Relaxed structures from a DFT study of interstitial Cu at the I3 (T2) stacking fault on (0001) in Ge (P63/mmc)

They can include metastable forms, forms that only their symmetry keeps from distorting, and reference structures, such as a clean host or a free molecule. Many lattices were held, and may come from another functional. Learned potentials proposed many of the starting structures, and made any amorphous part.

A periodic cell with the fault and a point defect at one site (1 Cu and 192 Ge atoms, charge +1), relaxed in r2SCAN:
193
Lattice="11.9986 -6.9274 0 0 13.8548 0 0 0 26.3789" pbc="T T T"
Ge 6.002 -3.464 0.036
Ge 9.999 -3.463 0.035
Ge 0.001 0 0.028
Ge 4.001 0 0.029
Ge 8.001 0 0.028
Ge 2.001 3.465 0.029
Ge 6.001 3.465 0.029
Ge 10.001 3.464 0.036
Ge 0.001 6.93 0.036
Ge 4.001 6.929 0.028
Ge 8.001 6.93 0.035
Ge 2 10.391 0.036
Ge 6.001 -3.463 2.505
Ge 10 -3.463 2.504
Ge 0.001 0.001 2.499
Ge 4.001 0.001 2.5
Ge 8 0.001 2.499
Ge 2.001 3.465 2.5
Ge 6 3.465 2.5
Ge 10 3.465 2.505
Ge 0.001 6.929 2.505
Ge 4.001 6.928 2.499
Ge 8 6.929 2.505
Ge 2.001 10.392 2.504
Ge 10 -5.772 3.33
Ge 4 -2.308 3.329
Ge 8 -2.307 3.33
Ge 2 1.155 3.327
Ge 6 1.155 3.327
Ge 9.998 1.155 3.33
Ge 0.001 4.619 3.329
Ge 4 4.619 3.327
Ge 7.999 4.619 3.329
Ge 2.001 8.082 3.33
Ge 5.999 8.082 3.33
Ge 0 11.547 3.33
Ge 9.999 -5.773 5.799
Ge 4 -2.308 5.799
Ge 7.999 -2.308 5.799
Ge 2 1.155 5.798
Ge 5.999 1.155 5.798
Ge 9.998 1.154 5.8
Ge 0.001 4.618 5.799
Ge 4 4.619 5.798
Ge 7.998 4.618 5.799
Ge 2.001 8.082 5.8
Ge 5.999 8.082 5.8
Ge 0 11.547 5.8
Ge 6 -3.462 6.625
Ge 10 -3.463 6.625
Ge 0.002 0.001 6.628
Ge 4 0.002 6.626
Ge 7.999 0.002 6.628
Ge 2.001 3.464 6.626
Ge 6 3.464 6.626
Ge 10 3.465 6.625
Ge 0.001 6.928 6.625
Ge 4.001 6.927 6.628
Ge 8 6.928 6.625
Ge 2.001 10.392 6.625
Ge 5.999 -3.464 9.097
Ge 9.999 -3.464 9.096
Ge 0.001 0 9.101
Ge 4 0 9.098
Ge 7.998 0 9.101
Ge 2 3.463 9.098
Ge 5.999 3.463 9.099
Ge 9.998 3.463 9.097
Ge 0 6.927 9.097
Ge 4 6.926 9.101
Ge 7.999 6.927 9.097
Ge 2 10.391 9.097
Ge 7.999 -2.311 9.92
Ge 2.001 1.155 9.924
Ge 5.997 1.155 9.924
Ge 9.999 1.154 9.92
Ge -0.001 4.618 9.92
Ge 3.999 4.616 9.924
Ge 7.999 4.618 9.92
Ge 11.997 4.616 9.92
Ge 1.998 8.082 9.92
Ge 5.999 8.082 9.92
Ge 9.997 8.082 9.92
Ge 3.999 11.545 9.92
Ge 8 -2.312 12.37
Ge 2.001 1.154 12.376
Ge 5.999 1.154 12.376
Ge 10.002 1.155 12.37
Ge -0.001 4.619 12.371
Ge 4 4.617 12.376
Ge 8.001 4.619 12.371
Ge 1.999 8.083 12.37
Ge 6.002 8.083 12.37
Ge 9.997 8.082 12.37
Ge -0.001 11.543 12.37
Ge 4 11.543 12.371
Ge 7.999 -4.619 13.201
Ge 11.995 -4.619 13.191
Ge 6 -1.158 13.191
Ge 9.996 -1.154 13.194
Ge 3.999 2.308 13.208
Ge 8.001 2.308 13.192
Ge 1.998 5.774 13.191
Ge 6 5.774 13.192
Ge 10.001 5.773 13.194
Ge 0 9.235 13.201
Ge 3.999 9.233 13.194
Ge 1.998 12.697 13.191
Ge 11.988 -4.622 15.665
Ge 6.005 -1.163 15.665
Ge 9.993 -1.153 15.669
Ge 3.999 2.308 15.694
Ge 8.008 2.306 15.666
Ge 1.996 5.781 15.665
Ge 6.002 5.781 15.666
Ge 10.003 5.774 15.67
Ge 0 9.235 15.678
Ge 3.999 9.229 15.669
Ge 7.998 9.235 15.678
Ge 1.993 12.692 15.665
Ge 8.002 -2.311 16.505
Ge 11.997 -2.309 16.477
Ge 1.987 1.146 16.488
Ge 6.012 1.146 16.488
Ge 10.001 1.152 16.506
Ge 3.999 4.633 16.488
Ge 8 4.618 16.479
Ge 11.996 4.616 16.506
Ge 2.001 8.084 16.506
Ge 5.999 8.084 16.506
Ge 9.997 8.079 16.506
Ge 3.999 11.543 16.477
Ge 11.946 -2.283 18.921
Ge 1.912 1.103 18.941
Ge 6.084 1.1 18.942
Ge 8.045 4.644 18.923
Ge 3.996 4.716 18.941
Ge 3.996 11.485 18.921
Ge 7.996 -2.317 18.958
Ge 10.005 1.157 18.958
Ge 11.997 4.609 18.958
Ge 1.992 8.082 18.958
Ge 6.005 8.084 18.958
Ge 9.991 8.084 18.958
Cu 3.996 2.306 19.354
Ge 6.005 -3.467 19.801
Ge 9.99 -3.469 19.801
Ge 4 -0.098 19.821
Ge 8.051 -0.03 19.84
Ge 1.916 3.511 19.821
Ge 6.078 3.508 19.822
Ge 10.004 3.458 19.801
Ge 0 6.933 19.801
Ge 7.998 6.933 19.801
Ge 11.946 6.896 19.84
Ge 4 6.986 19.84
Ge 1.991 10.385 19.801
Ge 6 -3.464 22.275
Ge 10 -3.463 22.275
Ge 4.001 -0.014 22.292
Ge 8.006 -0.003 22.304
Ge 1.989 3.471 22.292
Ge 6.012 3.47 22.293
Ge 10 3.464 22.275
Ge 0.001 6.927 22.275
Ge 4.001 6.934 22.304
Ge 8 6.927 22.275
Ge 11.994 6.924 22.304
Ge 2.001 10.391 22.275
Ge 9.993 -5.769 23.113
Ge 7.999 -2.317 23.113
Ge 11.988 -2.303 23.119
Ge 2.001 1.154 23.107
Ge 5.999 1.154 23.107
Ge 10.005 1.158 23.114
Ge 3.999 4.617 23.107
Ge 8.01 4.624 23.119
Ge 1.993 8.085 23.114
Ge 6.006 8.085 23.114
Ge 0.001 11.538 23.114
Ge 4 11.532 23.119
Ge 9.997 -5.771 25.584
Ge 7.999 -2.311 25.584
Ge 11.996 -2.307 25.588
Ge 2.001 1.155 25.58
Ge 5.999 1.155 25.58
Ge 10.001 1.157 25.584
Ge 4 4.618 25.58
Ge 8.002 4.62 25.588
Ge 1.998 8.083 25.584
Ge 6.002 8.083 25.584
Ge 0.001 11.543 25.584
Ge 4 11.542 25.588
